Relaxed structures from a DFT study of Ni substituting for Si at the asymmetric 104° grain boundary (2 -3 5)/(-1 0 -1) in MnP-type NiSi

They can include metastable forms and reference structures, such as a clean host or a free molecule. Learned potentials proposed many of the starting structures, and made any amorphous part.

A form of the boundary (Ni166Si158), relaxed in r2SCAN:
324
Lattice="8.2657 0 0.0093 -1.4951 15.2944 -0.0064 -1.7251 7.9082 30.5213" pbc="T T T"
Si 2.774 13.974 0.024
Si 3.81 9.485 0.312
Ni 6.951 11.557 0.335
Ni 2.876 11.602 0.366
Si -0.267 15.299 0.498
Ni 0.713 13.209 0.596
Ni 4.884 13.271 0.641
Si 1.869 3.718 0.839
Si 0.908 8.218 0.798
Ni 0.935 5.838 0.888
Ni 5.024 5.771 0.88
Si 0.818 10.844 0.883
Ni 7.112 7.43 1.256
Ni 3.021 7.477 1.275
Si 7.318 2.394 1.392
Si 7.134 5.035 1.373
Si 6.222 9.547 1.386
Ni 1.786 15.27 1.721
Ni 5.972 15.336 1.744
Si -1.318 13.244 1.843
Si 4.271 3.718 1.893
Ni 5.258 1.633 1.964
Ni 1.187 1.716 1.959
Si 4.124 11.929 2.366
Si 3.918 14.583 2.366
Si 5.09 7.43 2.458
Ni 0.022 9.505 2.578
Ni 4.208 9.55 2.608
Si 2.138 6.176 2.932
Ni 2.065 11.16 2.907
Ni 6.236 11.208 2.918
Si 1.126 13.266 2.87
Ni 6.315 3.709 3.063
Ni 2.233 3.79 3.091
Si 2.166 8.813 3.13
Si 3.214 1.679 3.199
Ni 0.08 5.401 3.356
Ni 4.251 5.414 3.39
Si -0.78 7.546 3.564
Si 0.194 3.036 3.677
Si -1.033 15.668 3.712
Si 0.03 11.188 4.092
Ni 3.177 13.237 4.093
Ni -0.89 13.297 4.092
Si 5.674 1.688 4.232
Ni 5.185 14.89 4.37
Ni 1.079 14.955 4.353
Si 6.296 5.416 4.498
Si 5.301 12.55 4.638
Ni 1.289 7.491 4.722
Ni 5.477 7.562 4.727
Si 5.421 9.952 4.7
Si 3.368 4.082 5.115
Si 3.383 6.738 5.13
Ni -0.739 9.184 5.207
Si 2.42 11.227 5.228
Ni 7.718 1.692 5.325
Ni 3.386 9.103 5.299
Ni 3.626 1.714 5.444
Si 0.345 5.396 5.641
Si 3.151 14.923 5.59
Ni 5.509 3.439 5.658
Ni 1.341 3.295 5.79
Si 0.127 16.163 6.056
Si 0.401 13.592 6.17
Ni 0.304 11.299 6.345
Ni 4.473 11.287 6.373
Si 1.353 9.203 6.466
Ni 6.505 12.921 6.565
Ni 2.362 5.445 6.737
Ni 6.514 5.583 6.715
Si 5.712 15.148 6.743
Ni 2.526 12.913 6.78
Si 7.43 3.424 6.874
Si 6.677 7.901 6.881
Ni 4.532 7.201 7.031
Ni 0.546 7.151 7.063
Si 6.526 10.527 7.085
Si 4.734 2.188 7.432
Si 4.452 4.727 7.357
Ni -1.191 16.921 7.646
Si 4.038 9.426 7.765
Ni 3.615 15.208 7.766
Si 4.737 13.102 7.953
Ni -0.491 14.641 7.982
Ni 1.273 16.565 8.055
Si 1.676 3.63 8.16
Si 2.714 7.017 8.314
Si 1.212 11.224 8.43
Si 1.639 14.312 8.472
Ni -0.867 12.002 8.735
Ni 6.08 8.951 8.848
Ni 3.388 11.474 8.758
Si 6.988 5.24 8.895
Ni 2.004 9.126 8.852
Si 5.05 16.774 8.853
Si -0.052 8.063 8.996
Ni 3.7 3.32 9.08
Ni 0.903 5.791 9.108
Ni -0.374 3.294 9.16
Ni 4.918 5.979 9.181
Ni 3.369 13.831 9.843
Ni 2.915 16.265 10.08
Ni 1.168 12.771 10.197
Ni 5.432 12.78 10.226
Si -0.833 13.876 10.219
Ni -1.345 16.168 10.173
Ni 0.092 9.99 10.279
Si 0.784 17.05 10.307
Ni 4.166 9.795 10.351
Si 6.254 10.737 10.4
Ni 5.784 3.935 10.479
Ni 7.046 6.885 10.501
Ni 2.859 6.971 10.542
Ni 1.614 3.923 10.556
Si 5.002 7.753 10.644
Si 3.687 4.846 10.73
Si 4.916 15.181 10.79
Si 3.326 11.885 11.012
Si 2.072 9.072 11.152
Si -0.502 2.98 11.332
Si 0.819 6.035 11.312
Si 2.179 14.422 11.64
Si 3.741 17.476 11.775
Si 0.985 11.319 11.922
Si 6.674 5.264 12.038
Si -0.275 8.351 11.961
Si 6.339 12.54 12.335
Si -0.468 15.65 12.257
Si 5.095 9.541 12.499
Ni 0.187 13.471 12.481
Ni 4.291 13.519 12.488
Ni 1.659 16.513 12.509
Si 2.497 3.428 12.585
Ni 5.714 16.47 12.604
Si 3.833 6.552 12.657
Ni -1.063 10.42 12.662
Ni 3.026 10.419 12.749
Ni 4.604 4.361 12.775
Ni 5.947 7.426 12.793
Ni 1.757 7.487 12.82
Ni 0.439 4.393 12.857
Ni -1.777 14.334 13.902
Ni 2.301 14.373 13.945
Ni -0.408 17.395 13.954
Ni 3.673 17.445 14.039
Ni 5.182 11.303 14.069
Si 4.418 15.255 14.13
Ni 2.546 5.285 14.161
Ni -0.292 8.348 14.242
Ni 3.9 8.34 14.195
Ni 0.997 11.335 14.165
Si 3.128 12.246 14.191
Si 5.79 18.336 14.186
Ni 6.61 5.281 14.255
Si 0.477 6.191 14.39
Si 1.833 9.212 14.425
Si 0.233 13.472 14.758
Si 1.608 16.511 14.775
Si -1.056 10.449 14.948
Si 4.553 4.353 15.013
Si 5.924 7.44 15.045
Si -0.844 15.753 15.474
Si 0.527 18.84 15.507
Si 6.136 12.744 15.572
Si 3.472 6.682 15.744
Si 4.847 9.721 15.762
Si 3.246 13.981 16.094
Si 4.603 17.002 16.129
Si -0.71 4.857 16.334
Si 1.952 10.947 16.328
Ni 5.372 14.845 16.278
Ni 1.18 14.853 16.325
Ni -1.53 17.912 16.264
Si 0.662 7.939 16.39
Ni -0.102 11.891 16.45
Ni 4.083 11.858 16.354
Ni 2.534 17.908 16.358
Ni 1.406 5.748 16.481
Ni 5.488 5.798 16.565
Ni 2.779 8.82 16.575
Ni 6.857 8.859 16.617
Ni 3.323 15.706 17.699
Ni -0.868 15.767 17.726
Ni 0.476 18.832 17.744
Ni 4.641 18.8 17.662
Ni 2.053 12.775 17.77
Ni -0.634 6.723 17.915
Ni 6.142 12.773 17.857
Si 1.247 16.642 17.862
Si 2.582 19.765 17.934
Ni 3.421 6.681 18.01
Ni 0.789 9.675 18.031
Ni 4.893 9.722 18.038
Si -0.015 13.652 18.02
Si -1.259 10.654 18.184
Si 5.548 7.543 18.262
Si -1.594 17.93 18.481
Si 4.095 11.874 18.597
Si 5.355 14.842 18.558
Si 1.339 5.717 18.744
Si 2.901 8.771 18.879
Si 4.261 17.159 19.207
Si 5.582 20.213 19.187
Si 3.008 14.122 19.367
Si 1.754 11.308 19.507
Si 0.163 8.012 19.729
Si 1.393 18.347 19.789
Si 0.078 15.44 19.876
Ni 2.221 16.222 19.978
Ni -1.966 16.308 20.018
Ni -0.704 19.259 20.04
Ni 3.466 19.27 19.963
Si -1.174 12.456 20.119
Si 4.295 6.143 20.212
Ni 4.988 13.203 20.24
Ni 0.914 13.398 20.169
Ni 6.425 7.025 20.346
Si 5.913 9.317 20.301
Ni -0.353 10.413 20.293
Ni 3.911 10.422 20.323
Ni 2.164 6.928 20.44
Ni 1.711 9.362 20.676
Ni 0.162 17.214 21.338
Ni 4.176 17.402 21.412
Ni 1.379 19.873 21.439
Ni 5.454 19.899 21.359
Si 5.132 15.13 21.523
Si -1.909 17.953 21.625
Si 0.03 6.419 21.667
Ni 3.076 14.067 21.667
Ni -1 14.242 21.672
Ni 5.947 11.191 21.784
Ni 1.692 11.719 21.762
Si 3.441 8.881 22.047
Si 3.868 11.969 22.089
Si 2.365 16.176 22.205
Si 3.404 19.564 22.359
Ni 3.807 6.628 22.464
Ni 5.571 8.552 22.537
Si 0.342 10.091 22.566
Ni 1.464 7.985 22.753
Si 1.042 13.767 22.755
Ni 6.27 6.273 22.873
Si 0.346 21.005 23.087
Si 0.627 18.467 23.162
Si -1.447 12.666 23.434
Ni 0.548 15.992 23.488
Ni 4.534 16.042 23.456
Si -1.598 15.293 23.638
Si -2.35 19.769 23.645
Ni 2.554 10.28 23.74
Si -0.632 8.045 23.776
Ni -1.434 17.61 23.805
Ni 2.717 17.748 23.782
Ni -1.425 10.272 23.954
Ni 0.606 11.907 24.146
Si 3.727 13.99 24.053
Ni 4.776 11.894 24.174
Si 4.679 9.601 24.349
Si 4.953 7.03 24.463
Ni 3.738 19.898 24.729
Si 1.929 8.27 24.929
Si 4.735 17.797 24.879
Ni -0.429 19.754 24.861
Ni 1.454 21.479 25.075
Ni 1.694 14.091 25.22
Ni -2.639 21.502 25.194
Si 2.66 11.966 25.292
Ni 5.819 14.01 25.312
Si 1.696 16.455 25.389
Si 1.711 19.111 25.404
Si -0.341 13.242 25.819
Ni -0.397 15.632 25.792
Ni 3.79 15.702 25.798
Si -0.221 10.643 25.882
Si -1.216 17.778 26.021
Ni -0.105 8.303 26.149
Ni 4.001 8.238 26.166
Si -0.594 21.505 26.287
Ni 5.97 9.896 26.427
Ni 1.903 9.956 26.426
Si 5.05 12.005 26.427
Si 6.113 7.526 26.807
Si 4.885 20.157 26.842
Si 5.86 15.647 26.955
Ni 0.829 17.779 27.129
Ni 5 17.793 27.164
Si 1.866 21.514 27.32
Si 2.914 14.38 27.389
Ni 2.847 19.404 27.428
Ni -1.236 19.484 27.456
Si 3.954 9.927 27.649
Ni -1.157 11.985 27.602
Ni 3.015 12.033 27.612
Si 2.942 17.018 27.587
Ni 0.872 13.643 27.911
Ni 5.057 13.688 27.941
Si -0.01 15.763 28.062
Si 1.161 8.61 28.153
Si 0.955 11.264 28.154
Si 0.809 19.475 28.627
Ni 3.893 21.477 28.56
Ni -0.179 21.56 28.556
Si 6.398 9.949 28.676
Ni -0.892 7.857 28.775
Ni 3.293 7.924 28.798
Si -1.143 13.646 29.133
Si -2.055 18.158 29.146
Si -2.238 20.799 29.128
Ni 2.059 15.716 29.245
Ni -2.032 15.763 29.263
Si 4.262 12.349 29.636
Ni 0.056 17.422 29.64
Ni 4.145 17.355 29.632
Si 4.172 14.975 29.721
Si 3.211 19.476 29.681
Ni 0.196 9.922 29.878
Ni 4.367 9.984 29.923
Si 5.347 7.894 30.022
Ni -1.871 11.637 30.185
Ni 2.204 11.591 30.153
Si 1.269 13.708 30.207
Si 2.306 9.219 30.495

The guest in the perfect crystal (Ni73Si71), relaxed in r2SCAN:
144
Lattice="12.5625 0 0 3.4663 12.0748 0 0.1865 -5.8063 11.2966" pbc="T T T"
Si 13.439 11.35 0.255
Si 12.655 1.269 0.374
Si 2.756 3.283 0.361
Si 5.427 5.304 0.355
Si 8.103 7.315 0.363
Si 10.778 9.321 0.373
Si 5.454 -0.278 0.992
Si 8.12 1.74 0.999
Si 10.785 3.742 0.986
Si 13.46 5.75 0.987
Si 3.567 7.778 0.979
Si 6.25 9.779 0.995
Ni 7.734 -0.521 1.15
Ni 3.185 5.507 1.139
Ni 1.42 -0.502 1.204
Ni 4.092 1.523 1.204
Ni 10.397 1.485 1.156
Ni 6.76 3.538 1.2
Ni 13.075 3.481 1.151
Ni 9.43 5.548 1.204
Ni 5.851 7.516 1.151
Ni 12.113 7.56 1.202
Ni 8.536 9.526 1.155
Ni 14.772 9.581 1.176
Ni 3.724 -0.769 2.573
Ni 9.974 -0.718 2.579
Ni 6.391 1.249 2.574
Ni 12.644 1.29 2.629
Ni 2.75 3.298 2.624
Ni 9.068 3.265 2.576
Ni 5.417 5.311 2.622
Ni 11.726 5.268 2.559
Ni 8.086 7.327 2.626
Ni 14.408 7.29 2.55
Ni 4.512 9.291 2.568
Ni 10.768 9.339 2.63
Si 12.251 -0.978 2.767
Si 2.366 1.029 2.781
Si 5.034 3.046 2.783
Si 7.701 5.06 2.782
Si 10.376 7.073 2.776
Si 13.057 9.096 2.764
Si 7.733 -0.516 3.406
Si 10.407 1.498 3.421
Si 13.068 3.51 3.414
Si 3.166 5.518 3.403
Si 5.83 7.518 3.422
Si 8.522 9.543 3.416
Si 2.553 -2.004 4.127
Si 5.232 0.009 4.133
Si 7.904 2.024 4.133
Si 10.584 4.034 4.138
Si 13.239 6.057 4.096
Si 3.346 8.048 4.13
Si 10.581 -1.531 4.732
Si 13.254 0.475 4.758
Si 3.362 2.488 4.768
Si 6.031 4.501 4.758
Si 8.707 6.511 4.755
Si 11.388 8.517 4.759
Ni 0.303 -1.8 4.898
Ni 2.982 0.213 4.912
Ni 5.654 2.228 4.912
Ni 8.326 4.242 4.906
Ni 10.978 6.256 4.9
Ni 13.672 8.29 4.894
Ni 6.567 -1.752 4.969
Ni 9.232 0.263 4.967
Ni 11.921 2.297 4.99
Ni 14.572 4.29 4.966
Ni 4.645 6.281 4.986
Ni 7.349 8.307 4.966
Ni 8.859 -2.029 6.333
Ni 11.523 -0.024 6.326
Ni 1.634 1.988 6.329
Ni 4.321 4.009 6.33
Ni 6.989 6.022 6.33
Ni 13.196 6.116 6.297
Ni 9.658 8.037 6.335
Ni 2.545 -1.995 6.39
Ni 5.218 0.027 6.397
Ni 7.895 2.038 6.396
Ni 10.59 4.056 6.397
Ni 15.889 8.049 6.392
Si 4.832 -2.242 6.544
Si 7.506 -0.228 6.548
Si 10.186 1.792 6.544
Si 5.614 7.81 6.54
Si 12.928 3.875 6.694
Si 2.858 5.751 6.694
Si 12.857 -1.804 7.16
Si 2.969 0.24 7.177
Si 5.633 2.247 7.178
Si 8.336 4.253 7.168
Si 11.028 6.262 7.177
Si 13.653 8.242 7.173
Si 7.708 -3.277 7.901
Si 10.369 -1.262 7.891
Si 13.038 0.702 7.885
Si 3.097 2.839 7.902
Si 5.875 4.766 7.889
Si 8.501 6.795 7.892
Ni 13.929 5.141 8.429
Si 3.164 -2.824 8.516
Si 5.832 -0.791 8.527
Si 8.523 1.214 8.52
Si 11.207 3.24 8.521
Si 3.942 7.23 8.516
Ni 5.452 -3.06 8.673
Ni 11.696 -3.025 8.722
Ni 8.121 -1.052 8.673
Ni 1.807 -1.03 8.727
Ni 4.476 1.01 8.732
Ni 10.805 0.965 8.675
Ni 13.443 2.79 8.689
Ni 7.171 3.012 8.733
Ni 3.759 4.956 8.689
Ni 9.83 5.035 8.725
Ni 6.239 6.989 8.674
Ni 12.479 7.069 8.739
Ni 1.437 -3.31 10.096
Ni 4.1 -1.287 10.096
Ni 6.785 0.736 10.097
Ni 9.465 2.739 10.1
Ni 12.067 4.724 10.11
Ni 14.842 6.814 10.11
Ni 7.682 -3.242 10.17
Ni 10.356 -1.241 10.155
Ni 13.017 0.724 10.171
Ni 3.141 2.784 10.154
Ni 5.86 4.793 10.175
Ni 8.484 6.811 10.158
Si 9.973 -3.518 10.308
Si 12.639 -1.521 10.315
Si 2.743 0.519 10.298
Si 5.426 2.537 10.304
Si 8.122 4.541 10.319
Si 10.781 6.555 10.306
Si 2.771 -5.066 10.944
Si 5.437 -3.046 10.938
Si 8.111 -1.031 10.937
Si 10.787 0.975 10.945
Si 13.44 3.006 10.905
Si 3.553 5.021 10.904
